Relaxed structures from a DFT study of Al on C's site at the coherent twin boundary on (111) in C (Fd-3m)

They can include metastable forms and reference structures, such as a clean host or a free molecule. Learned potentials proposed many of the starting structures, and made any amorphous part.

A guest at one site (AlC431, charge -1), relaxed in r2SCAN:
432
Lattice="7.5515 -4.3599 0 0 8.7197 0 0 0 37.0507" pbc="T T T"
C 3.786 -2.186 1.517
C 6.29 -2.133 1.529
Al 0.001 0 1.508
C 2.56 -0.02 1.529
C 5.035 0 1.52
C 1.263 2.227 1.529
C 3.766 2.174 1.517
C 6.255 2.153 1.529
C 4.992 4.34 1.529
C 0.001 4.371 1.517
C 2.518 4.36 1.52
C 1.298 6.513 1.529
C 5.037 -2.908 2.034
C 3.81 -0.73 2.028
C 6.279 -0.696 2.028
C 5.016 1.426 2.028
C 2.516 1.452 2.034
C 3.743 3.63 2.028
C 1.273 3.663 2.028
C 0.001 5.815 2.034
C 2.537 5.786 2.028
C 1.441 -0.832 2.109
C 0.001 1.664 2.109
C 6.111 3.528 2.109
C 5.035 -2.907 3.58
C 1.298 -0.749 3.603
C 3.785 -0.73 3.585
C 6.292 -0.718 3.585
C 5.028 1.448 3.585
C 0.001 1.498 3.603
C 2.518 1.453 3.58
C 1.26 3.642 3.585
C 3.768 3.63 3.585
C 6.255 3.611 3.603
C 0.001 5.813 3.58
C 2.525 5.808 3.585
C 6.289 -3.631 4.094
C 2.535 -1.464 4.128
C 5.038 -1.452 4.097
C 1.264 0.729 4.094
C 3.776 0.723 4.097
C 6.291 0.729 4.097
C 0.001 2.927 4.128
C 2.514 2.908 4.097
C 5.017 2.896 4.128
C 1.262 5.089 4.097
C 3.777 5.083 4.097
C 0.001 7.261 4.094
C 6.292 -3.633 5.636
C 5.037 -1.454 5.641
C 1.26 0.727 5.636
C 3.775 0.725 5.641
C 6.293 0.729 5.641
C 2.515 2.906 5.641
C 1.26 5.089 5.641
C 3.778 5.084 5.641
C 0.001 7.265 5.636
C 2.531 -1.461 5.654
C 0.001 2.921 5.654
C 5.022 2.899 5.654
C 0.001 0 6.148
C 3.782 -2.184 6.163
C 6.294 -2.178 6.156
C 2.519 -0.002 6.156
C 5.035 0 6.154
C 1.258 2.182 6.156
C 3.77 2.176 6.163
C 6.291 2.179 6.156
C 0.001 4.367 6.163
C 2.518 4.36 6.154
C 5.033 4.358 6.156
C 1.262 6.539 6.156
C 3.78 -2.182 7.697
C 6.293 -2.18 7.694
C 0.001 0 7.69
C 2.518 0 7.694
C 5.035 0 7.694
C 1.259 2.18 7.694
C 3.772 2.178 7.697
C 6.293 2.18 7.694
C 0.001 4.364 7.697
C 2.518 4.36 7.694
C 5.035 4.36 7.694
C 1.259 6.54 7.694
C 5.036 -2.908 8.214
C 1.259 -0.727 8.209
C 3.777 -0.727 8.211
C 6.294 -0.726 8.211
C 0.001 1.453 8.209
C 2.516 1.452 8.214
C 5.034 1.453 8.211
C 1.259 3.634 8.211
C 3.776 3.632 8.211
C 6.293 3.633 8.209
C 0.001 5.815 8.214
C 2.519 5.813 8.211
C 5.036 -2.907 9.776
C 1.259 -0.727 9.774
C 3.776 -0.727 9.775
C 6.293 -0.727 9.775
C 0.001 1.453 9.774
C 2.517 1.453 9.776
C 5.035 1.453 9.775
C 1.259 3.633 9.775
C 3.776 3.633 9.775
C 6.294 3.633 9.774
C 0.001 5.814 9.776
C 2.518 5.813 9.775
C 3.776 -2.18 10.292
C 6.294 -2.18 10.291
C 0.001 0 10.291
C 2.517 0 10.291
C 5.035 0 10.292
C 1.259 2.18 10.291
C 3.776 2.18 10.292
C 6.293 2.18 10.291
C 0.001 4.36 10.292
C 2.518 4.36 10.292
C 5.035 4.359 10.291
C 1.259 6.54 10.291
C 3.776 -2.18 11.829
C 6.294 -2.18 11.829
C 0.001 0 11.829
C 2.518 0 11.829
C 5.035 0 11.829
C 1.259 2.18 11.829
C 3.776 2.18 11.829
C 6.293 2.18 11.829
C 0.001 4.36 11.829
C 2.518 4.36 11.829
C 5.035 4.359 11.829
C 1.259 6.54 11.829
C 6.294 -3.633 12.342
C 2.518 -1.453 12.343
C 5.035 -1.453 12.343
C 1.259 0.726 12.342
C 3.776 0.726 12.343
C 6.293 0.727 12.343
C 0.001 2.906 12.343
C 2.518 2.906 12.343
C 5.035 2.906 12.343
C 1.259 5.086 12.343
C 3.776 5.086 12.343
C 0.001 7.266 12.342
C 6.293 -3.633 13.881
C 2.518 -1.453 13.881
C 5.035 -1.453 13.881
C 1.259 0.726 13.881
C 3.776 0.726 13.881
C 6.293 0.727 13.881
C 0.001 2.906 13.881
C 2.518 2.906 13.881
C 5.035 2.906 13.881
C 1.259 5.086 13.881
C 3.776 5.086 13.881
C 0.001 7.266 13.881
C 5.035 -2.907 14.395
C 1.259 -0.727 14.395
C 3.776 -0.727 14.395
C 6.293 -0.727 14.395
C 0.001 1.453 14.395
C 2.518 1.453 14.395
C 5.035 1.453 14.395
C 1.259 3.633 14.395
C 3.776 3.633 14.395
C 6.293 3.633 14.395
C 0.001 5.813 14.395
C 2.518 5.813 14.395
C 5.035 -2.907 15.934
C 1.259 -0.727 15.934
C 3.776 -0.727 15.934
C 6.293 -0.727 15.934
C 0.001 1.453 15.934
C 2.518 1.453 15.934
C 5.035 1.453 15.934
C 1.259 3.633 15.934
C 3.776 3.633 15.934
C 6.293 3.633 15.934
C 0.001 5.813 15.934
C 2.518 5.813 15.934
C 3.776 -2.18 16.447
C 6.293 -2.18 16.447
C 0.001 0 16.447
C 2.518 0 16.447
C 5.035 0 16.447
C 1.259 2.18 16.447
C 3.776 2.18 16.447
C 6.293 2.18 16.447
C 0.001 4.36 16.447
C 2.518 4.36 16.447
C 5.035 4.36 16.447
C 1.259 6.54 16.447
C 3.776 -2.18 17.986
C 6.293 -2.18 17.986
C 0.001 0 17.986
C 2.518 0 17.986
C 5.035 0 17.986
C 1.259 2.18 17.986
C 3.776 2.18 17.986
C 6.293 2.18 17.986
C 0.001 4.36 17.986
C 2.518 4.36 17.986
C 5.035 4.36 17.986
C 1.259 6.54 17.986
C 6.293 -3.633 18.499
C 2.518 -1.453 18.499
C 5.035 -1.453 18.499
C 1.259 0.726 18.499
C 3.776 0.726 18.499
C 6.293 0.726 18.499
C 0.001 2.906 18.499
C 2.518 2.906 18.499
C 5.035 2.906 18.499
C 1.259 5.086 18.499
C 3.776 5.086 18.499
C 0.001 7.266 18.499
C 6.293 -3.633 20.038
C 2.518 -1.453 20.038
C 5.035 -1.453 20.038
C 1.259 0.726 20.038
C 3.776 0.726 20.038
C 6.293 0.726 20.038
C 0.001 2.906 20.038
C 2.518 2.906 20.038
C 5.035 2.906 20.038
C 1.259 5.086 20.038
C 3.776 5.086 20.038
C 0.001 7.266 20.038
C 5.035 -2.907 20.551
C 1.259 -0.727 20.551
C 3.776 -0.727 20.551
C 6.293 -0.727 20.551
C 0.001 1.453 20.551
C 2.518 1.453 20.551
C 5.035 1.453 20.551
C 1.259 3.633 20.551
C 3.776 3.633 20.551
C 6.293 3.633 20.551
C 0.001 5.813 20.551
C 2.518 5.813 20.551
C 5.035 -2.907 22.09
C 1.259 -0.727 22.09
C 3.776 -0.727 22.09
C 6.293 -0.727 22.09
C 0.001 1.453 22.09
C 2.518 1.453 22.09
C 5.035 1.453 22.09
C 1.259 3.633 22.09
C 3.776 3.633 22.09
C 6.293 3.633 22.09
C 0.001 5.813 22.09
C 2.518 5.813 22.09
C 3.776 -2.18 22.603
C 6.293 -2.18 22.603
C 0.001 0 22.603
C 2.518 0 22.603
C 5.035 0 22.603
C 1.259 2.18 22.603
C 3.776 2.18 22.603
C 6.293 2.18 22.603
C 0.001 4.36 22.603
C 2.518 4.36 22.603
C 5.035 4.36 22.603
C 1.259 6.54 22.603
C 3.776 -2.18 24.142
C 6.293 -2.18 24.142
C 0.001 0 24.142
C 2.518 0 24.142
C 5.035 0 24.142
C 1.259 2.18 24.142
C 3.776 2.18 24.142
C 6.293 2.18 24.142
C 0.001 4.36 24.142
C 2.518 4.36 24.142
C 5.035 4.36 24.142
C 1.259 6.54 24.142
C 6.293 -3.633 24.655
C 2.518 -1.453 24.655
C 5.035 -1.453 24.655
C 1.259 0.726 24.655
C 3.776 0.726 24.655
C 6.293 0.726 24.655
C 0.001 2.906 24.655
C 2.518 2.906 24.655
C 5.035 2.906 24.655
C 1.259 5.086 24.655
C 3.776 5.086 24.655
C 0.001 7.266 24.655
C 6.293 -3.633 26.193
C 2.518 -1.453 26.193
C 5.035 -1.453 26.193
C 1.259 0.726 26.193
C 3.776 0.726 26.193
C 6.293 0.726 26.193
C 0.001 2.906 26.193
C 2.518 2.906 26.193
C 5.035 2.906 26.193
C 1.259 5.086 26.193
C 3.776 5.086 26.193
C 0.001 7.266 26.193
C 5.035 -2.907 26.71
C 1.259 -0.727 26.71
C 3.776 -0.727 26.71
C 6.293 -0.727 26.71
C 0.001 1.453 26.71
C 2.518 1.453 26.71
C 5.035 1.453 26.71
C 1.259 3.633 26.71
C 3.776 3.633 26.71
C 6.294 3.633 26.71
C 0.001 5.813 26.71
C 2.518 5.813 26.71
C 5.035 -2.907 28.273
C 1.259 -0.727 28.273
C 3.776 -0.727 28.273
C 6.293 -0.727 28.273
C 0.001 1.453 28.273
C 2.518 1.453 28.273
C 5.035 1.453 28.273
C 1.259 3.633 28.273
C 3.776 3.633 28.273
C 6.294 3.633 28.273
C 0.001 5.813 28.273
C 2.518 5.813 28.273
C 6.293 -3.633 28.79
C 2.517 -1.453 28.789
C 5.035 -1.453 28.79
C 1.259 0.726 28.79
C 3.777 0.727 28.79
C 6.293 0.726 28.79
C 0.001 2.906 28.789
C 2.518 2.907 28.79
C 5.035 2.907 28.789
C 1.259 5.086 28.79
C 3.776 5.086 28.79
C 0.001 7.266 28.79
C 6.293 -3.633 30.328
C 2.517 -1.453 30.326
C 5.034 -1.453 30.328
C 1.259 0.727 30.328
C 3.777 0.727 30.328
C 6.293 0.726 30.328
C 0.001 2.906 30.326
C 2.518 2.907 30.328
C 5.035 2.907 30.326
C 1.259 5.086 30.328
C 3.776 5.087 30.328
C 0.001 7.266 30.328
C 3.774 -2.179 30.84
C 6.293 -2.179 30.841
C 0.001 0 30.842
C 2.518 0 30.841
C 5.035 0 30.842
C 1.26 2.18 30.841
C 3.778 2.181 30.84
C 6.293 2.179 30.841
C 0.001 4.357 30.84
C 2.518 4.36 30.842
C 5.034 4.36 30.841
C 1.259 6.539 30.841
C 3.773 -2.178 32.378
C 6.292 -2.179 32.38
C 0.001 0 32.382
C 2.52 0.001 32.38
C 5.035 0 32.383
C 1.261 2.181 32.38
C 3.779 2.181 32.378
C 6.293 2.178 32.38
C 0.001 4.356 32.378
C 2.518 4.36 32.383
C 5.033 4.361 32.38
C 1.259 6.538 32.38
C 5.028 -2.903 32.888
C 1.262 -0.728 32.893
C 3.776 -0.726 32.896
C 6.293 -0.727 32.896
C 0.001 1.456 32.893
C 2.525 1.457 32.888
C 5.035 1.453 32.896
C 1.26 3.633 32.896
C 3.776 3.634 32.896
C 6.291 3.632 32.893
C 0.001 5.805 32.888
C 2.517 5.813 32.896
C 5.026 -2.901 34.421
C 1.264 -0.729 34.43
C 3.777 -0.726 34.44
C 6.293 -0.727 34.44
C 0.001 1.458 34.43
C 2.527 1.458 34.421
C 5.035 1.452 34.44
C 1.26 3.633 34.44
C 3.776 3.634 34.44
C 6.289 3.63 34.43
C 0.001 5.802 34.421
C 2.517 5.812 34.44
C 6.271 -3.62 34.925
C 1.282 0.74 34.925
C 0.001 7.24 34.925
C 2.52 -1.455 34.954
C 5.033 -1.453 34.952
C 3.778 0.727 34.952
C 6.293 0.725 34.952
C 0.001 2.909 34.954
C 2.519 2.907 34.952
C 5.033 2.905 34.954
C 1.259 5.085 34.952
C 3.775 5.087 34.952
C 6.286 -3.629 36.45
C 2.521 -1.455 36.501
C 5.037 -1.454 36.501
C 1.266 0.731 36.45
C 3.775 0.724 36.501
C 6.292 0.729 36.501
C 0.001 2.91 36.501
C 2.515 2.906 36.501
C 5.032 2.905 36.501
C 1.26 5.089 36.501
C 3.778 5.084 36.501
C 0.001 7.258 36.45
C 0.001 0 36.785
C 3.781 -2.183 37.018
C 6.296 -2.176 37.014
C 2.52 -0.005 37.014
C 5.035 0 37.016
C 1.256 2.184 37.014
C 3.771 2.177 37.018
C 6.288 2.18 37.014
C 0.001 4.366 37.018
C 2.518 4.36 37.016
C 5.032 4.355 37.014
C 1.265 6.54 37.014

A guest at one site (AlC431, charge -1), relaxed in r2SCAN:
432
Lattice="7.5515 -4.3599 0 0 8.7197 0 0 0 37.0507" pbc="T T T"
C 3.771 -2.177 1.518
C 6.288 -2.18 1.522
C 2.52 0.005 1.522
C 5.035 0 1.52
C 1.264 2.18 1.522
C 3.781 2.183 1.518
C 6.296 2.175 1.522
C 0.001 4.354 1.518
C 2.518 4.36 1.52
C 5.032 4.365 1.522
C 1.256 6.535 1.522
C 0.001 0 1.75
C 5.032 -2.905 2.034
C 3.775 -0.725 2.035
C 6.292 -0.729 2.035
C 2.521 1.455 2.034
C 5.037 1.453 2.035
C 1.26 3.631 2.035
C 3.778 3.635 2.035
C 0.001 5.809 2.034
C 2.515 5.813 2.035
C 1.266 -0.731 2.086
C 0.001 1.462 2.086
C 6.286 3.629 2.086
C 5.033 -2.906 3.582
C 1.282 -0.74 3.611
C 3.778 -0.728 3.584
C 6.293 -0.725 3.584
C 0.001 1.479 3.611
C 2.52 1.454 3.582
C 5.033 1.452 3.584
C 1.259 3.635 3.584
C 3.775 3.632 3.584
C 6.271 3.62 3.611
C 0.001 5.811 3.582
C 2.519 5.812 3.584
C 6.289 -3.631 4.106
C 2.527 -1.459 4.115
C 5.035 -1.453 4.096
C 1.264 0.729 4.106
C 3.777 0.726 4.096
C 6.293 0.727 4.096
C 0.001 2.917 4.115
C 2.517 2.907 4.096
C 5.026 2.901 4.115
C 1.26 5.087 4.096
C 3.776 5.086 4.096
C 0 7.261 4.106
C 6.291 -3.632 5.643
C 2.525 -1.457 5.648
C 5.035 -1.453 5.64
C 1.261 0.728 5.643
C 3.776 0.726 5.64
C 6.293 0.727 5.64
C 0 2.914 5.648
C 2.517 2.907 5.64
C 5.028 2.903 5.648
C 1.259 5.087 5.64
C 3.776 5.086 5.64
C 0 7.264 5.643
C 3.779 -2.182 6.158
C 6.293 -2.178 6.156
C 0 0 6.153
C 2.52 -0.001 6.156
C 5.035 0 6.153
C 1.259 2.182 6.156
C 3.773 2.178 6.158
C 6.292 2.179 6.156
C 0 4.363 6.158
C 2.518 4.36 6.153
C 5.033 4.359 6.156
C 1.261 6.539 6.156
C 3.778 -2.181 7.695
C 6.293 -2.179 7.694
C 0 0 7.692
C 2.518 0 7.694
C 5.035 0 7.693
C 1.259 2.181 7.694
C 3.774 2.179 7.695
C 6.293 2.179 7.694
C 0 4.362 7.695
C 2.518 4.36 7.693
C 5.034 4.36 7.694
C 1.26 6.539 7.694
C 5.035 -2.907 8.212
C 1.259 -0.727 8.21
C 3.777 -0.727 8.21
C 6.293 -0.726 8.21
C 0 1.454 8.21
C 2.517 1.453 8.212
C 5.034 1.453 8.21
C 1.259 3.634 8.21
C 3.776 3.633 8.21
C 6.293 3.633 8.21
C 0 5.814 8.212
C 2.518 5.813 8.21
C 5.035 -2.907 9.774
C 1.259 -0.727 9.773
C 3.776 -0.727 9.774
C 6.293 -0.726 9.774
C 0 1.453 9.773
C 2.517 1.453 9.774
C 5.035 1.453 9.774
C 1.259 3.634 9.774
C 3.776 3.633 9.774
C 6.293 3.633 9.773
C 0 5.814 9.774
C 2.518 5.813 9.774
C 3.776 -2.18 10.291
C 6.293 -2.18 10.291
C 0 0 10.29
C 2.518 0 10.291
C 5.035 0 10.291
C 1.259 2.18 10.291
C 3.776 2.18 10.291
C 6.293 2.18 10.291
C 0 4.36 10.291
C 2.518 4.36 10.291
C 5.035 4.36 10.291
C 1.259 6.54 10.291
C 3.776 -2.18 11.828
C 6.293 -2.18 11.828
C 0 0 11.828
C 2.518 0 11.828
C 5.035 0 11.828
C 1.259 2.18 11.828
C 3.776 2.18 11.828
C 6.293 2.18 11.828
C 0 4.36 11.828
C 2.518 4.36 11.828
C 5.035 4.36 11.828
C 1.259 6.54 11.828
C 6.293 -3.633 12.341
C 2.518 -1.453 12.342
C 5.035 -1.453 12.342
C 1.259 0.727 12.341
C 3.776 0.727 12.342
C 6.293 0.727 12.342
C 0 2.907 12.342
C 2.517 2.907 12.342
C 5.035 2.907 12.342
C 1.259 5.087 12.342
C 3.776 5.087 12.342
C 0 7.267 12.341
C 6.293 -3.633 13.88
C 2.518 -1.453 13.88
C 5.035 -1.453 13.88
C 1.259 0.727 13.88
C 3.776 0.727 13.88
C 6.293 0.727 13.88
C 0 2.907 13.88
C 2.517 2.907 13.88
C 5.035 2.907 13.88
C 1.259 5.087 13.88
C 3.776 5.087 13.88
C 0 7.267 13.88
C 5.035 -2.906 14.394
C 1.259 -0.727 14.394
C 3.776 -0.727 14.394
C 6.293 -0.727 14.394
C 0 1.453 14.394
C 2.517 1.453 14.394
C 5.035 1.453 14.394
C 1.259 3.633 14.394
C 3.776 3.633 14.394
C 6.293 3.633 14.394
C 0 5.813 14.394
C 2.518 5.813 14.394
C 5.035 -2.906 15.932
C 1.259 -0.727 15.932
C 3.776 -0.727 15.932
C 6.293 -0.727 15.932
C 0 1.453 15.932
C 2.517 1.453 15.932
C 5.035 1.453 15.932
C 1.259 3.633 15.932
C 3.776 3.633 15.932
C 6.293 3.633 15.932
C 0 5.813 15.932
C 2.517 5.813 15.932
C 3.776 -2.18 16.446
C 6.293 -2.18 16.446
C 0 0 16.446
C 2.517 0 16.446
C 5.035 0 16.446
C 1.259 2.18 16.446
C 3.776 2.18 16.446
C 6.293 2.18 16.446
C 0 4.36 16.446
C 2.517 4.36 16.446
C 5.035 4.36 16.446
C 1.259 6.54 16.446
C 3.776 -2.18 17.985
C 6.293 -2.18 17.985
C 0 0 17.985
C 2.517 0 17.985
C 5.035 0 17.985
C 1.259 2.18 17.985
C 3.776 2.18 17.985
C 6.293 2.18 17.985
C 0 4.36 17.985
C 2.517 4.36 17.985
C 5.035 4.36 17.985
C 1.259 6.54 17.985
C 6.293 -3.633 18.498
C 2.517 -1.453 18.498
C 5.035 -1.453 18.498
C 1.259 0.727 18.498
C 3.776 0.727 18.498
C 6.293 0.727 18.498
C 0 2.907 18.498
C 2.517 2.907 18.498
C 5.035 2.907 18.498
C 1.259 5.087 18.498
C 3.776 5.087 18.498
C 0 7.267 18.498
C 6.293 -3.633 20.037
C 2.517 -1.453 20.037
C 5.035 -1.453 20.037
C 1.259 0.727 20.037
C 3.776 0.727 20.037
C 6.293 0.727 20.037
C 0 2.907 20.037
C 2.517 2.907 20.037
C 5.035 2.907 20.037
C 1.259 5.087 20.037
C 3.776 5.087 20.037
C 0 7.267 20.037
C 5.035 -2.906 20.55
C 1.259 -0.727 20.55
C 3.776 -0.727 20.55
C 6.293 -0.727 20.55
C 0 1.453 20.55
C 2.517 1.453 20.55
C 5.035 1.453 20.55
C 1.259 3.633 20.55
C 3.776 3.633 20.55
C 6.293 3.633 20.55
C 0 5.813 20.55
C 2.517 5.813 20.55
C 5.035 -2.906 22.089
C 1.259 -0.727 22.089
C 3.776 -0.727 22.089
C 6.293 -0.727 22.089
C 0 1.453 22.089
C 2.517 1.453 22.089
C 5.035 1.453 22.089
C 1.259 3.633 22.089
C 3.776 3.633 22.089
C 6.293 3.633 22.089
C 0 5.813 22.089
C 2.517 5.813 22.089
C 3.776 -2.18 22.602
C 6.293 -2.18 22.602
C 0 0 22.602
C 2.517 0 22.602
C 5.035 0 22.602
C 1.259 2.18 22.602
C 3.776 2.18 22.602
C 6.293 2.18 22.602
C 0 4.36 22.602
C 2.517 4.36 22.602
C 5.035 4.36 22.602
C 1.259 6.54 22.602
C 3.776 -2.18 24.141
C 6.293 -2.18 24.141
C 0 0 24.141
C 2.518 0 24.141
C 5.035 0 24.141
C 1.259 2.18 24.141
C 3.776 2.18 24.141
C 6.293 2.18 24.141
C 0 4.36 24.141
C 2.518 4.36 24.141
C 5.035 4.36 24.141
C 1.259 6.54 24.141
C 6.293 -3.633 24.654
C 2.517 -1.453 24.654
C 5.035 -1.453 24.654
C 1.259 0.727 24.654
C 3.776 0.727 24.654
C 6.293 0.727 24.654
C 0 2.907 24.654
C 2.518 2.907 24.654
C 5.035 2.907 24.654
C 1.259 5.087 24.654
C 3.776 5.087 24.654
C 0 7.266 24.654
C 6.293 -3.633 26.192
C 2.517 -1.453 26.192
C 5.035 -1.453 26.192
C 1.259 0.727 26.192
C 3.776 0.727 26.192
C 6.293 0.727 26.192
C 0 2.907 26.192
C 2.518 2.907 26.192
C 5.035 2.907 26.192
C 1.259 5.087 26.192
C 3.776 5.087 26.192
C 0 7.266 26.192
C 5.035 -2.907 26.709
C 1.259 -0.727 26.709
C 3.776 -0.727 26.709
C 6.293 -0.727 26.709
C 0 1.453 26.709
C 2.517 1.453 26.709
C 5.035 1.453 26.709
C 1.259 3.633 26.709
C 3.776 3.633 26.709
C 6.294 3.633 26.709
C 0 5.813 26.709
C 2.517 5.813 26.709
C 5.035 -2.907 28.273
C 1.259 -0.726 28.272
C 3.776 -0.727 28.272
C 6.293 -0.727 28.272
C 0 1.453 28.272
C 2.518 1.453 28.273
C 5.035 1.453 28.272
C 1.259 3.633 28.272
C 3.776 3.633 28.272
C 6.294 3.633 28.272
C 0 5.813 28.273
C 2.517 5.813 28.272
C 6.294 -3.633 28.79
C 2.517 -1.453 28.788
C 5.035 -1.453 28.789
C 1.259 0.726 28.79
C 3.776 0.727 28.789
C 6.293 0.726 28.789
C 0 2.905 28.788
C 2.518 2.907 28.789
C 5.036 2.907 28.788
C 1.259 5.086 28.789
C 3.776 5.087 28.789
C 0 7.267 28.79
C 6.293 -3.633 30.329
C 2.516 -1.453 30.324
C 5.034 -1.453 30.327
C 1.259 0.727 30.329
C 3.777 0.727 30.327
C 6.293 0.726 30.327
C 0 2.905 30.324
C 2.518 2.907 30.327
C 5.036 2.907 30.324
C 1.259 5.086 30.327
C 3.775 5.087 30.327
C 0 7.267 30.329
C 3.772 -2.178 30.837
C 6.293 -2.18 30.84
C 0 0 30.844
C 2.518 0 30.84
C 5.035 0 30.841
C 1.259 2.18 30.84
C 3.78 2.182 30.837
C 6.293 2.18 30.84
C 0 4.355 30.837
C 2.518 4.36 30.841
C 5.035 4.36 30.84
C 1.259 6.54 30.84
C 3.77 -2.177 32.373
C 6.291 -2.179 32.38
C 0 0 32.388
C 2.519 0.002 32.38
C 5.035 0 32.382
C 1.262 2.18 32.38
C 3.782 2.183 32.373
C 6.294 2.177 32.38
C 0 4.353 32.373
C 2.518 4.36 32.382
C 5.033 4.362 32.38
C 1.258 6.537 32.38
C 5.022 -2.899 32.881
C 1.26 -0.727 32.899
C 3.775 -0.725 32.894
C 6.293 -0.729 32.894
C 0 1.455 32.899
C 2.531 1.461 32.881
C 5.037 1.454 32.894
C 1.26 3.631 32.894
C 3.778 3.635 32.894
C 6.292 3.632 32.899
C 0 5.798 32.881
C 2.515 5.814 32.894
C 5.017 -2.896 34.408
C 1.264 -0.729 34.442
C 3.776 -0.723 34.438
C 6.291 -0.729 34.438
C 0 1.458 34.442
C 2.535 1.463 34.408
C 5.038 1.452 34.438
C 1.262 3.631 34.438
C 3.777 3.637 34.438
C 6.289 3.631 34.442
C 0 5.793 34.408
C 2.514 5.812 34.438
C 6.255 -3.611 34.933
C 1.298 0.749 34.933
C 0.001 7.222 34.933
C 2.518 -1.453 34.956
C 5.028 -1.448 34.95
C 3.785 0.73 34.95
C 6.292 0.718 34.95
C 0 2.906 34.956
C 2.525 2.912 34.95
C 5.035 2.906 34.956
C 1.26 5.077 34.95
C 3.768 5.09 34.95
C 6.111 -3.528 36.427
C 1.442 0.832 36.427
C 0.001 7.056 36.427
C 2.516 -1.452 36.501
C 5.016 -1.426 36.508
C 3.81 0.73 36.508
C 6.279 0.696 36.508
C 0 2.904 36.501
C 2.537 2.934 36.508
C 5.037 2.908 36.501
C 1.273 5.056 36.508
C 3.743 5.089 36.508
C 3.766 -2.174 37.019
C 6.255 -2.153 37.006
Al 0.001 0 37.028
C 2.56 0.02 37.006
C 5.035 0 37.016
C 6.29 2.133 37.006
C 1.298 2.207 37.006
C 3.786 2.186 37.019
C 0.001 4.348 37.019
C 2.518 4.36 37.016
C 4.992 4.38 37.006
C 1.263 6.493 37.006
